Relaxed point defects in Tm2TiO5 (Cmcm)

Each is one defect in a periodic cell, named by the atoms that it adds and removes. Nearby atoms may have rearranged, and its site needn't be the most stable one. Unless it was free, the lattice is the bulk crystal's, which may come from another functional.

One O vacancy (O49Ti10Tm20, charge +1, atomic moments summing to 0.6 μB), loosely relaxed in r2SCAN:
79
Lattice="0 0 -10.315 0 10.7997 0 10.0106 5.3998 0" pbc="T T T"
Tm 10.009 6.9 -9.667
Tm 2.008 6.947 -9.617
Tm 6.015 6.935 -9.613
Tm 3.988 12.336 -9.615
Tm 7.998 12.346 -9.617
O 4.008 7.652 -9.39
O 5.997 13.052 -9.39
O 10.008 13.05 -9.376
O 1.954 2.272 -9.289
O 8.05 7.672 -9.292
O 2.095 4.884 -9.073
O 6.051 4.858 -9.058
O 3.955 10.259 -9.059
O 7.909 10.284 -9.073
O 10.007 15.646 -9.06
O 4.07 2.963 -7.737
Ti 2.283 3.607 -7.738
Ti 6.1 3.55 -7.738
O 1.998 8.369 -7.738
O 5.933 8.363 -7.738
Ti 3.903 8.949 -7.738
Ti 7.719 9.008 -7.737
O 8.006 13.771 -7.738
Ti 10.006 14.331 -7.738
O 2.096 4.884 -6.403
O 6.051 4.859 -6.416
O -0.001 10.247 -6.417
O 3.954 10.259 -6.417
O 7.905 10.285 -6.402
O 1.954 2.273 -6.186
O 8.051 7.673 -6.184
O 4.008 7.652 -6.086
O 5.996 13.052 -6.085
O 10.008 13.051 -6.1
Tm 2.008 6.947 -5.859
Tm 6.015 6.936 -5.862
Tm 3.988 12.334 -5.861
Tm 7.997 12.347 -5.859
Tm 10.009 6.9 -5.809
Tm 1.992 3.864 -4.451
Tm 5.994 3.85 -4.44
Tm 4.012 9.25 -4.441
Tm 8.013 9.266 -4.45
Tm 10.009 14.637 -4.438
O 3.983 3.136 -4.239
O 2.007 8.539 -4.214
O 6.023 8.535 -4.241
O 10.007 8.528 -4.236
O 8 13.939 -4.214
O 1.978 5.938 -3.892
O 6.007 5.939 -3.899
O 10.008 5.931 -3.895
O 4.006 11.338 -3.899
O 8.038 11.338 -3.893
Ti 0.009 1.883 -2.58
O 1.975 2.458 -2.581
Ti 2.001 7.263 -2.58
Ti 6.004 7.259 -2.58
O 4.026 7.837 -2.581
O 8.022 7.859 -2.58
Ti 4.026 12.658 -2.58
Ti 8.035 12.663 -2.58
O 5.976 13.237 -2.58
O 10.008 13.236 -2.58
O 0.002 0.531 -1.265
O 1.978 5.937 -1.269
O 6.008 5.939 -1.262
O 4.005 11.338 -1.262
O 8.036 11.338 -1.268
O 3.983 3.136 -0.922
O 2.007 8.539 -0.947
O 6.023 8.535 -0.919
O 10.007 8.528 -0.925
O 8 13.939 -0.947
Tm 1.993 3.864 -0.709
Tm 5.994 3.85 -0.719
Tm 4.012 9.249 -0.719
Tm 8.014 9.266 -0.711
Tm 10.009 14.637 -0.723

One Tm vacancy (O50Ti10Tm19, charge -3), loosely relaxed in r2SCAN:
79
Lattice="0 0 -10.315 0 10.7997 0 10.0106 5.3998 0" pbc="T T T"
Tm 1.997 6.954 -9.608
Tm 6.043 6.951 -9.577
Tm 3.963 12.353 -9.577
Tm 8.012 12.354 -9.609
O 4.011 7.641 -9.433
O 5.996 13.038 -9.432
O 10.009 13.015 -9.398
O 2.026 2.362 -9.281
O 7.98 7.763 -9.281
O 1.862 4.909 -9.047
O 5.994 4.853 -9.048
O 0.002 10.192 -8.997
O 4.016 10.254 -9.048
O 8.143 10.307 -9.048
Ti 1.856 3.524 -7.782
Ti 8.15 8.924 -7.78
Ti 10.007 14.338 -7.774
O 4.147 2.902 -7.716
Ti 5.987 3.512 -7.729
O 2.019 8.297 -7.732
O 5.862 8.302 -7.717
Ti 4.019 8.913 -7.73
O 7.989 13.696 -7.733
O 10.009 8.652 -7.551
O 2.154 4.859 -6.402
O 6.026 4.851 -6.409
O 3.984 10.252 -6.409
O 7.854 10.261 -6.401
O 10.005 15.595 -6.388
O 2.012 2.227 -6.15
O 7.995 7.627 -6.149
Tm 10.009 6.899 -5.978
O -0.001 7.596 -6.022
O 3.984 7.648 -6.027
O 6.024 13.047 -6.027
Tm 1.993 6.915 -5.862
Tm 5.992 6.938 -5.876
Tm 4.016 12.339 -5.876
Tm 8.017 12.316 -5.862
Tm 1.99 3.848 -4.476
Tm 8.017 9.249 -4.477
Tm 6.011 3.841 -4.429
O 10.009 8.543 -4.351
Tm 3.996 9.242 -4.43
Tm 10.009 14.667 -4.426
O 4.004 3.137 -4.234
O 1.995 8.547 -4.191
O 6.004 8.536 -4.234
O 8.014 13.948 -4.191
O 0.003 0.577 -4.029
O 1.965 5.927 -3.873
O 5.978 5.929 -3.891
O 4.028 11.33 -3.891
O 8.044 11.328 -3.874
O 2.061 2.381 -2.612
Ti 1.984 7.253 -2.554
Ti 6.056 7.26 -2.571
Ti 10.007 7.256 -2.587
O 7.949 7.779 -2.614
O 3.994 7.866 -2.564
Ti 3.952 12.661 -2.57
Ti 8.03 12.653 -2.554
O 6.014 13.267 -2.563
O 10.009 13.215 -2.536
O -0.001 3.42 -1.383
O 10.003 5.938 -1.428
O 2.077 5.927 -1.251
O 7.933 11.327 -1.251
O 6.022 5.937 -1.249
O 3.985 11.337 -1.248
O 3.974 3.153 -0.929
O 1.983 8.576 -0.927
O 6.036 8.552 -0.93
O 8.025 13.976 -0.926
Tm 5.994 3.844 -0.713
Tm 4.014 9.245 -0.713
Tm 1.923 3.797 -0.648
Tm 8.087 9.197 -0.65
Tm 10.009 14.782 -0.638

One Tm vacancy (O50Ti10Tm19, charge -2, atomic moments summing to 0.9 μB), loosely relaxed in r2SCAN:
79
Lattice="0 0 -10.315 0 10.7997 0 10.0106 5.3998 0" pbc="T T T"
Tm 1.996 6.95 -9.597
Tm 6.034 6.948 -9.568
Tm 3.972 12.349 -9.568
Tm 8.01 12.349 -9.598
O 4.006 7.645 -9.42
O 6 13.043 -9.422
O 10.009 13.024 -9.406
O 2.034 2.356 -9.272
O 7.972 7.753 -9.271
O 1.851 4.905 -9.037
O 5.978 4.854 -9.047
O 4.027 10.254 -9.047
O 8.143 10.305 -9.035
O 10.006 15.605 -9.043
Ti 1.859 3.521 -7.778
Ti 8.134 8.92 -7.778
Ti 10.005 14.365 -7.787
O 4.134 2.911 -7.708
Ti 5.978 3.516 -7.726
O 2.002 8.313 -7.737
O 5.877 8.314 -7.708
Ti 4.026 8.917 -7.727
O 8.004 13.71 -7.736
O 10.005 8.613 -7.526
O 2.157 4.868 -6.411
O 6.023 4.856 -6.405
O 3.984 10.256 -6.406
O 7.847 10.266 -6.408
O 10.008 15.617 -6.375
O 2.008 2.231 -6.121
O 7.997 7.63 -6.118
Tm 10.008 6.906 -5.997
O 3.98 7.657 -6.032
O 10.009 13.014 -6.024
O 6.027 13.055 -6.03
Tm 1.992 6.924 -5.876
Tm 5.986 6.94 -5.876
Tm 4.02 12.341 -5.878
Tm 8.015 12.322 -5.874
Tm 2.035 3.863 -4.497
Tm 7.972 9.261 -4.494
Tm 6.022 3.851 -4.432
Tm 3.986 9.253 -4.433
Tm 10.009 14.619 -4.424
O 10.009 8.541 -4.305
O 4.018 3.148 -4.232
O 1.998 8.534 -4.183
O 5.988 8.547 -4.229
O 8.009 13.932 -4.181
O 10.009 5.947 -3.953
O 1.974 5.925 -3.881
O 5.996 5.942 -3.885
O 4.012 11.343 -3.886
O 8.043 11.323 -3.88
Ti 0.011 2.062 -2.655
O 2.031 2.459 -2.618
Ti 2.003 7.236 -2.553
Ti 6.037 7.27 -2.568
O 4.004 7.849 -2.56
O 7.972 7.858 -2.616
Ti 8.032 12.634 -2.552
Ti 3.991 12.671 -2.569
O 5.996 13.246 -2.56
O 10.009 13.19 -2.537
O 0.002 0.39 -1.793
O 3.965 11.347 -1.251
O 2.064 5.912 -1.246
O 6.046 5.946 -1.25
O 10.008 8.666 -1.22
O 7.955 11.311 -1.246
O 3.983 3.153 -0.923
O 1.989 8.557 -0.929
O 6.023 8.551 -0.923
O 8.019 13.956 -0.93
Tm 6 3.85 -0.705
Tm 4.008 9.252 -0.705
Tm 10.008 14.715 -0.654
Tm 1.956 3.799 -0.624
Tm 8.049 9.196 -0.622

One Ti vacancy (O50Ti9Tm20, charge -4), relaxed in r2SCAN:
79
Lattice="0 0 -10.315 0 10.7997 0 10.0106 5.3998 0" pbc="T T T"
O 10 12.871 -9.693
Tm 0.03 1.527 -9.61
Tm 6.042 6.902 -9.619
Tm 1.986 6.983 -9.572
Tm 3.956 12.302 -9.608
Tm 8.007 12.354 -9.598
O 4.077 7.642 -9.498
O 5.921 13.033 -9.514
O 2.001 2.334 -9.398
O 8.021 7.658 -9.374
O 0.444 10.406 -9.232
O 6.008 4.832 -9.065
O 4.087 10.232 -9.054
O 7.976 10.254 -9.057
O 2.025 4.894 -9.027
O 7.676 13.528 -7.753
O 3.984 2.861 -7.735
O 0.002 3.008 -7.737
Ti 1.978 3.53 -7.736
Ti 5.981 3.46 -7.741
O 2.328 8.137 -7.721
O 6.038 8.267 -7.739
Ti 4.023 8.862 -7.734
Ti 8.004 8.93 -7.738
O 5.924 4.828 -6.418
O 2.021 4.857 -6.418
O 4.004 10.235 -6.411
O 7.973 10.291 -6.446
O 9.551 15.804 -6.231
O 1.989 2.261 -6.102
O 8.009 7.732 -6.074
O 4.095 7.636 -5.973
O 5.939 13.04 -5.963
Tm 6.056 6.896 -5.864
Tm 9.979 6.924 -5.866
Tm 2.006 6.958 -5.879
Tm 3.971 12.308 -5.857
Tm 8.027 12.382 -5.899
O 0.014 7.472 -5.779
Tm 9.978 14.696 -4.586
Tm 8.005 9.31 -4.453
Tm 5.982 3.838 -4.436
Tm 1.981 3.871 -4.448
Tm 4.026 9.245 -4.436
O 3.961 3.153 -4.225
O 2.021 8.573 -4.186
O 6.037 8.558 -4.22
O 9.99 8.621 -4.21
O 7.989 13.981 -4.123
O 0.262 0.601 -3.859
O 2.1 5.932 -3.881
O 6.054 5.937 -3.892
O 4.001 11.338 -3.885
O 7.949 11.366 -3.898
Ti 0.015 1.886 -2.581
O 1.997 2.503 -2.558
Ti 1.965 7.281 -2.587
Ti 6.016 7.287 -2.584
O 0.021 7.678 -2.579
O 4.093 7.862 -2.584
O 8.005 7.894 -2.6
Ti 4.017 12.69 -2.575
Ti 8.14 12.676 -2.571
O 5.895 13.265 -2.575
O 6.015 5.937 -1.277
O 2.101 5.97 -1.26
O 9.769 6.002 -1.304
O 3.958 11.339 -1.266
O 7.947 11.329 -1.278
O 2.031 8.585 -1.019
O 8.002 13.969 -0.987
O 0.019 3.224 -0.949
O 3.971 3.162 -0.934
O 6.046 8.55 -0.94
Tm 5.99 3.836 -0.73
Tm 2.005 3.912 -0.704
Tm 4.033 9.247 -0.716
Tm 8.028 9.27 -0.713
Tm 0.041 9.298 -0.568

One Ti vacancy (O50Ti9Tm20, charge -3, atomic moments summing to 0.9 μB), loosely relaxed in r2SCAN:
79
Lattice="0 0 -10.315 0 10.7997 0 10.0106 5.3998 0" pbc="T T T"
O 0.001 7.475 -9.67
Tm -0.001 1.588 -9.585
Tm 6.038 6.903 -9.614
Tm 1.995 6.97 -9.572
Tm 3.972 12.307 -9.614
Tm 8.018 12.368 -9.576
O 4.082 7.643 -9.491
O 5.933 13.042 -9.501
O 1.999 2.289 -9.396
O 8.009 7.692 -9.394
O 5.989 4.836 -9.061
O 4.021 10.239 -9.059
O 7.951 10.27 -9.05
O 9.996 15.782 -9.08
O 2.045 4.868 -9.049
O 3.971 2.881 -7.737
O 0.002 3 -7.736
Ti 2.022 3.539 -7.738
Ti 6.001 3.465 -7.736
O 2.306 8.157 -7.737
O 6.042 8.286 -7.737
Ti 4 8.866 -7.738
Ti 7.963 8.945 -7.736
O 7.696 13.551 -7.737
O 5.989 4.836 -6.412
O 2.044 4.868 -6.425
O 4.02 10.239 -6.414
O 7.949 10.27 -6.422
O 10.001 15.782 -6.394
O 1.997 2.29 -6.077
O 8.006 7.693 -6.079
O 4.081 7.644 -5.983
O 5.932 13.042 -5.973
Tm 6.037 6.902 -5.859
Tm 1.994 6.968 -5.903
Tm 10.005 6.988 -5.888
Tm 3.971 12.308 -5.86
Tm 8.017 12.371 -5.897
O 0.001 7.476 -5.804
Tm 0.002 9.241 -4.595
Tm 5.984 3.837 -4.44
Tm 1.991 3.889 -4.441
Tm 4.028 9.247 -4.445
Tm 8.015 9.29 -4.439
O 3.967 3.156 -4.203
O 2.021 8.583 -4.188
O 6.037 8.552 -4.199
O 10.006 8.606 -4.219
O 7.996 13.982 -4.173
O 0.008 0.567 -3.903
O 6.031 5.935 -3.888
O 2.084 5.959 -3.889
O 3.994 11.337 -3.89
O 7.975 11.355 -3.889
Ti 0.025 1.859 -2.579
O 1.964 2.473 -2.58
Ti 2.014 7.282 -2.578
Ti 6.026 7.278 -2.579
O 0.013 7.78 -2.579
O 4.05 7.848 -2.579
O 8.02 7.863 -2.579
Ti 4.044 12.684 -2.579
Ti 8.132 12.682 -2.58
O 5.926 13.253 -2.579
O 0.012 0.567 -1.256
O 6.034 5.935 -1.271
O 2.083 5.956 -1.269
O 3.995 11.337 -1.27
O 7.973 11.356 -1.271
O 3.967 3.156 -0.955
O 2.023 8.583 -0.97
O 6.037 8.552 -0.96
O 7.998 13.981 -0.986
O 10.005 8.606 -0.94
Tm 5.985 3.838 -0.719
Tm 1.991 3.887 -0.717
Tm 4.028 9.247 -0.713
Tm 8.015 9.291 -0.718
Tm 0.006 9.241 -0.563

One interstitial O atom (O51Ti10Tm20, charge -2), loosely relaxed in r2SCAN:
81
Lattice="0 0 -10.315 0 10.7997 0 10.0106 5.3998 0" pbc="T T T"
Tm 6.061 6.9 -9.593
Tm 2 6.99 -9.58
Tm 3.977 12.319 -9.601
Tm 8.034 12.366 -9.574
Tm 0.06 1.413 -9.482
O 5.968 13.008 -9.498
O 2.016 2.34 -9.419
O 4.057 7.629 -9.409
O 8.071 7.642 -9.368
O 0.028 7.722 -9.403
O 9.283 15.594 -9.216
O 5.943 4.82 -9.062
O 4.089 10.237 -9.068
O 8.029 10.259 -9.057
O 2.011 4.903 -9.046
O 4.015 2.868 -7.739
O 0.035 3.032 -7.738
Ti 1.963 3.55 -7.738
Ti 5.985 3.467 -7.741
O 6.068 8.309 -7.739
O 2.134 8.415 -7.742
Ti 4.027 8.928 -7.741
Ti 8.031 8.935 -7.738
Ti 0.123 9.475 -7.728
O 1.069 11.051 -7.726
O 7.744 13.575 -7.742
O 5.939 4.819 -6.417
O 2 4.908 -6.432
O 4.088 10.237 -6.411
O 8.035 10.264 -6.424
O 9.27 15.608 -6.253
O 2.017 2.345 -6.057
O 4.054 7.628 -6.071
O 8.069 7.648 -6.109
O 0.031 7.757 -6.101
Tm 0.058 1.422 -5.985
O 5.97 13.005 -5.98
Tm 6.06 6.899 -5.886
Tm 1.998 6.997 -5.901
Tm 3.976 12.32 -5.878
Tm 8.037 12.373 -5.908
Tm 6.002 3.82 -4.455
Tm 1.998 3.878 -4.466
Tm 8.064 9.22 -4.472
Tm 4.042 9.227 -4.441
Tm 9.967 14.627 -4.416
O 0.03 3.124 -4.203
O 3.994 3.148 -4.195
O 6.052 8.518 -4.225
O 2.012 8.58 -4.245
O 7.986 13.889 -4.16
O 0.197 0.52 -3.923
O 6.074 5.913 -3.902
O 2.018 5.972 -3.912
O 3.994 11.316 -3.899
O 8.054 11.295 -3.913
Ti 0.167 1.824 -2.577
O 2.022 2.445 -2.581
Ti 6.136 7.238 -2.583
Ti 2.047 7.278 -2.584
O 0.015 7.821 -2.583
O 8.019 7.786 -2.581
O 4.004 7.85 -2.583
Ti 4.052 12.639 -2.582
Ti 8.018 12.595 -2.582
O 5.98 13.165 -2.583
O 6.073 5.913 -1.263
O 2.026 5.969 -1.259
O 3.993 11.316 -1.265
O 8.043 11.291 -1.257
O 0.189 0.518 -1.233
O 0.031 3.125 -0.962
O 3.994 3.147 -0.969
O 7.985 13.889 -1.006
O 6.054 8.515 -0.94
O 2.015 8.576 -0.924
Tm 6.002 3.821 -0.71
Tm 2 3.876 -0.695
Tm 4.045 9.227 -0.723
Tm 8.064 9.217 -0.691
Tm 9.968 14.617 -0.741

One interstitial O atom (O51Ti10Tm20, charge -1, atomic moments summing to 0.8 μB), loosely relaxed in r2SCAN:
81
Lattice="0 0 -10.315 0 10.7997 0 10.0106 5.3998 0" pbc="T T T"
Tm 0.032 1.521 -9.577
Tm 6.037 6.92 -9.596
Tm 1.997 6.99 -9.574
Tm 3.985 12.336 -9.594
Tm 8.021 12.371 -9.571
O 2.016 2.346 -9.423
O 4.028 7.639 -9.387
O 8.034 7.676 -9.388
O 5.989 13.028 -9.435
O 0.016 7.77 -9.324
O 5.961 4.84 -9.053
O 4.077 10.246 -9.051
O 8.026 10.273 -9.05
O 9.279 15.652 -9.136
O 1.983 4.904 -9.043
O 0.975 10.877 -8.067
O 0.018 3.008 -7.75
Ti 1.98 3.542 -7.753
O 4.009 2.905 -7.735
Ti 6.017 3.502 -7.733
O 6.04 8.331 -7.733
O 2.071 8.381 -7.707
Ti 4.013 8.932 -7.731
Ti 8.012 8.939 -7.744
Ti 0.032 9.183 -7.708
O 7.87 13.667 -7.727
O 5.967 4.834 -6.413
O 2.011 4.871 -6.422
O 4.02 10.242 -6.408
O 8.005 10.26 -6.419
O 9.419 15.56 -6.254
O 2 2.26 -6.099
O 4.04 7.631 -6.073
O 8.052 7.639 -6.11
O 0.026 7.698 -6.126
Tm 0.023 1.416 -6.014
O 5.995 13.025 -6.034
Tm 6.042 6.912 -5.876
Tm 2.011 6.959 -5.873
Tm 3.997 12.328 -5.878
Tm 8.026 12.355 -5.885
Tm 2.001 3.847 -4.478
Tm 6.009 3.832 -4.45
Tm 8.054 9.223 -4.472
Tm 4.028 9.232 -4.439
Tm 9.988 14.624 -4.396
O 0.022 3.1 -4.228
O 4.001 3.134 -4.219
O 2.006 8.547 -4.233
O 6.038 8.524 -4.217
O 7.994 13.892 -4.171
O 0.195 0.521 -3.938
O 2.029 5.933 -3.887
O 6.083 5.918 -3.898
O 4.046 11.318 -3.896
O 8.099 11.301 -3.893
Ti 0.189 1.833 -2.608
O 2.013 2.445 -2.586
Ti 6.172 7.245 -2.579
Ti 2.106 7.26 -2.574
O 3.971 7.848 -2.573
O 8.012 7.801 -2.584
Ti 4.106 12.641 -2.578
Ti 8.099 12.62 -2.574
O 5.976 13.2 -2.574
O 10 13.232 -2.552
O 0.153 0.522 -1.251
O 6.085 5.924 -1.255
O 4.014 11.325 -1.255
O 2.036 5.974 -1.235
O 8.057 11.324 -1.239
O 0.022 3.145 -0.967
O 4.002 3.149 -0.955
O 6.032 8.531 -0.95
O 8 13.917 -0.958
O 2.001 8.574 -0.908
Tm 6.005 3.84 -0.702
Tm 2.009 3.885 -0.708
Tm 4.026 9.242 -0.709
Tm 8.042 9.246 -0.705
Tm 9.987 14.649 -0.722

One interstitial Tm atom (O50Ti10Tm21, charge +3), loosely relaxed in r2SCAN:
81
Lattice="0 0 -10.315 0 10.7997 0 10.0106 5.3998 0" pbc="T T T"
Tm 9.917 6.966 -9.687
Tm 4.073 12.367 -9.682
Tm 1.992 6.909 -9.602
Tm 6.012 6.936 -9.636
Tm 7.98 12.335 -9.633
O 7.97 7.678 -9.363
O 6.021 13.08 -9.361
O 4 7.648 -9.342
O 9.995 13.046 -9.339
O 1.988 1.872 -9.136
O 1.988 4.732 -9.096
O 5.96 4.874 -9.067
O 8.023 10.272 -9.064
O 0.206 10.275 -9.016
O 3.776 10.275 -9.018
O 4.002 2.987 -7.739
Ti 1.977 3.488 -7.739
Ti 5.868 3.58 -7.74
O 1.993 8.411 -7.74
O 5.97 8.405 -7.74
O 9.989 8.387 -7.739
Ti 4.147 8.778 -7.74
Ti 8.103 8.976 -7.74
Tm 1.993 10.766 -7.739
O 8.021 13.801 -7.739
Ti 9.836 14.177 -7.739
O 0.206 10.274 -6.462
O 3.776 10.274 -6.461
O 1.988 4.732 -6.382
O 5.959 4.874 -6.412
O 8.023 10.271 -6.415
O 1.989 1.873 -6.343
O 4 7.648 -6.138
O 7.971 7.678 -6.116
O 9.994 13.046 -6.139
O 6.02 13.081 -6.117
Tm 1.992 6.909 -5.878
Tm 6.013 6.937 -5.845
Tm 9.918 6.965 -5.792
Tm 7.979 12.335 -5.846
Tm 4.072 12.365 -5.797
Tm 1.991 3.889 -4.361
Tm 6.01 3.879 -4.435
Tm 0.004 9.254 -4.437
Tm 3.981 9.256 -4.435
Tm 7.985 9.281 -4.436
O 1.992 8.496 -4.273
O 3.984 3.136 -4.247
O 10.009 8.537 -4.246
O 5.985 8.553 -4.231
O 8.011 13.951 -4.234
O 1.996 5.934 -3.897
O 9.942 5.927 -3.889
O 6.009 5.955 -3.892
O 4.058 11.328 -3.89
O 7.997 11.356 -3.892
O 1.989 2.428 -2.582
Ti 2.003 7.282 -2.582
Ti 6.017 7.281 -2.582
Ti 9.979 7.254 -2.581
O 0.017 7.881 -2.582
O 3.96 7.878 -2.582
O 8.004 7.864 -2.582
Ti 4.039 12.655 -2.581
Ti 8.005 12.68 -2.581
O 5.989 13.262 -2.582
O 1.997 5.933 -1.267
O 9.942 5.926 -1.274
O 6.008 5.955 -1.273
O 4.059 11.328 -1.273
O 7.999 11.355 -1.272
O -0.001 3.138 -0.917
O 3.984 3.136 -0.917
O 1.992 8.497 -0.89
O 5.985 8.554 -0.934
O 8.011 13.952 -0.93
Tm 1.991 3.888 -0.801
Tm 6.01 3.879 -0.728
Tm 0.004 9.254 -0.727
Tm 3.981 9.255 -0.729
Tm 7.985 9.28 -0.727

One interstitial Tm atom (O50Ti10Tm21, charge +2, atomic moments summing to 0.9 μB), loosely relaxed in r2SCAN:
81
Lattice="0 0 -10.315 0 10.7997 0 10.0106 5.3998 0" pbc="T T T"
Tm 9.922 6.964 -9.673
Tm 4.069 12.362 -9.675
Tm 1.99 6.901 -9.621
Tm 6.01 6.943 -9.621
Tm 7.977 12.342 -9.623
O 3.989 7.637 -9.381
O 7.975 7.684 -9.392
O 9.999 13.032 -9.377
O 6.012 13.08 -9.386
O 1.992 1.889 -9.137
O 1.99 4.733 -9.1
O 5.986 4.875 -9.066
O 8.004 10.274 -9.067
O 0.209 10.289 -9.042
O 3.774 10.288 -9.041
O 4.01 2.98 -7.74
Ti 1.998 3.478 -7.739
Ti 5.935 3.57 -7.74
O 6.002 8.338 -7.74
O 1.988 8.432 -7.74
O 9.975 8.363 -7.739
Ti 4.097 8.74 -7.74
Ti 8.059 8.967 -7.74
Tm 1.991 10.737 -7.74
O 7.983 13.744 -7.74
Ti 9.89 14.137 -7.739
O 1.988 4.742 -6.385
O 5.987 4.875 -6.413
O 0.21 10.287 -6.437
O 3.77 10.289 -6.436
O 7.996 10.275 -6.413
O 1.991 1.901 -6.327
O 3.991 7.639 -6.098
O 7.975 7.684 -6.086
O 10 13.033 -6.1
O 6.012 13.083 -6.093
Tm 1.992 6.903 -5.858
Tm 6.011 6.943 -5.858
Tm 7.977 12.343 -5.856
Tm 9.92 6.963 -5.806
Tm 4.069 12.363 -5.804
Tm 1.99 3.88 -4.374
Tm 6.008 3.883 -4.438
Tm 3.98 9.261 -4.444
Tm 7.982 9.284 -4.437
Tm 10.008 14.664 -4.447
O 1.988 8.503 -4.251
O 3.982 3.143 -4.244
O 10.007 8.544 -4.244
O 5.982 8.561 -4.223
O 8.007 13.962 -4.227
O 1.997 5.927 -3.892
O 9.946 5.935 -3.885
O 6.003 5.959 -3.891
O 4.064 11.333 -3.886
O 8.009 11.36 -3.891
O 1.983 2.436 -2.584
Ti 2.01 7.291 -2.582
Ti 6.017 7.282 -2.581
Ti 9.983 7.262 -2.581
O 0.009 7.876 -2.582
O 3.958 7.875 -2.582
O 7.999 7.865 -2.581
Ti 4.05 12.662 -2.583
Ti 8.028 12.684 -2.582
O 5.984 13.268 -2.582
O 1.997 5.93 -1.272
O 9.946 5.934 -1.278
O 6.002 5.958 -1.273
O 4.056 11.333 -1.278
O 8.004 11.36 -1.274
O 3.981 3.143 -0.92
O 1.989 8.503 -0.91
O 10.008 8.545 -0.919
O 5.983 8.562 -0.94
O 8.008 13.963 -0.936
Tm 1.989 3.885 -0.802
Tm 6.008 3.881 -0.725
Tm -0.001 9.264 -0.716
Tm 3.981 9.262 -0.719
Tm 7.983 9.285 -0.727

One interstitial Ti atom (O50Ti11Tm20, charge +4), relaxed in r2SCAN:
81
Lattice="0 0 -10.315 0 10.7997 0 10.0106 5.3998 0" pbc="T T T"
Tm 9.974 7.056 -9.698
Tm 4.04 12.456 -9.699
Tm 2.001 6.899 -9.566
Tm 6.024 6.915 -9.639
Tm 7.988 12.316 -9.64
O 2.001 2.168 -9.405
O 7.991 7.686 -9.401
O 6.021 13.086 -9.4
O 4.044 7.735 -9.322
O 9.969 13.135 -9.321
O 2.003 4.826 -9.111
O 5.948 4.86 -9.062
O 8.064 10.26 -9.063
O 0.201 10.388 -8.975
O 3.801 10.389 -8.974
Ti 2.001 9.945 -8.922
O 0.012 2.963 -7.77
O 3.989 2.962 -7.77
Ti 2.001 3.498 -7.771
O 2 8.56 -7.761
Ti 5.856 3.547 -7.747
O 6.113 8.362 -7.726
Ti 8.153 8.947 -7.747
O 7.898 13.762 -7.725
Ti 4.361 8.823 -7.613
Ti 9.65 14.223 -7.612
O 2.002 4.813 -6.485
O 5.92 4.823 -6.411
O 4.253 10.208 -6.413
O 8.094 10.222 -6.41
O 9.764 15.608 -6.413
O 2.001 2.189 -6.182
O 4.051 7.582 -6.215
O 9.961 12.981 -6.214
O 8.026 7.63 -6.104
O 5.986 13.031 -6.104
Tm 2.001 6.897 -5.965
Tm 10.005 6.89 -5.894
Tm 4.009 12.29 -5.894
Tm 6.077 6.852 -5.828
Tm 7.935 12.252 -5.829
Tm 2.002 3.806 -4.539
Tm 6.008 3.806 -4.472
O 2.002 8.471 -4.505
Tm 8.006 9.205 -4.472
Tm 0.012 9.239 -4.428
Tm 3.992 9.239 -4.427
O 0.006 3.096 -4.253
O 3.998 3.097 -4.252
O 5.98 8.427 -4.145
O 8.034 13.828 -4.146
O 2.001 5.888 -4.003
O 0.146 0.504 -3.92
O 6.211 5.854 -3.894
O 3.859 11.304 -3.921
O 7.801 11.255 -3.896
Ti 2.002 7.223 -2.753
Ti 0.107 1.83 -2.631
O 2.002 2.426 -2.602
Ti 6.339 7.185 -2.598
O 8.102 7.768 -2.604
Ti 3.9 12.629 -2.632
Ti 7.68 12.586 -2.599
O 5.915 13.168 -2.604
O 0.355 8.103 -2.498
O 3.647 8.103 -2.498
O 6.078 5.926 -1.259
O 9.941 5.952 -1.271
O 7.94 11.328 -1.26
O 4.076 11.351 -1.272
O 1.999 6.121 -1.224
O 0.026 3.186 -0.989
O 3.977 3.185 -0.99
O 6.056 8.495 -1.028
O 7.959 13.896 -1.027
Tm 2.001 3.961 -0.794
Tm 4.124 9.29 -0.789
Tm 9.89 14.69 -0.788
Tm 5.987 3.881 -0.727
Tm 8.027 9.282 -0.728
O 2.001 9.063 -0.194
